Relaxed crystal structures

LiMnO2 (I41/amd), relaxed in HSE06:
{"group": "I4_1/amd", "origin": 2, "cell": {"a": 5.613, "c": 9.346}, "sites": [["Li", "8c", 0, 0, 0], ["Mn", "8d", 0, 0, 0.5], ["O", "16h", 0, 0.4808, 0.2509]]}
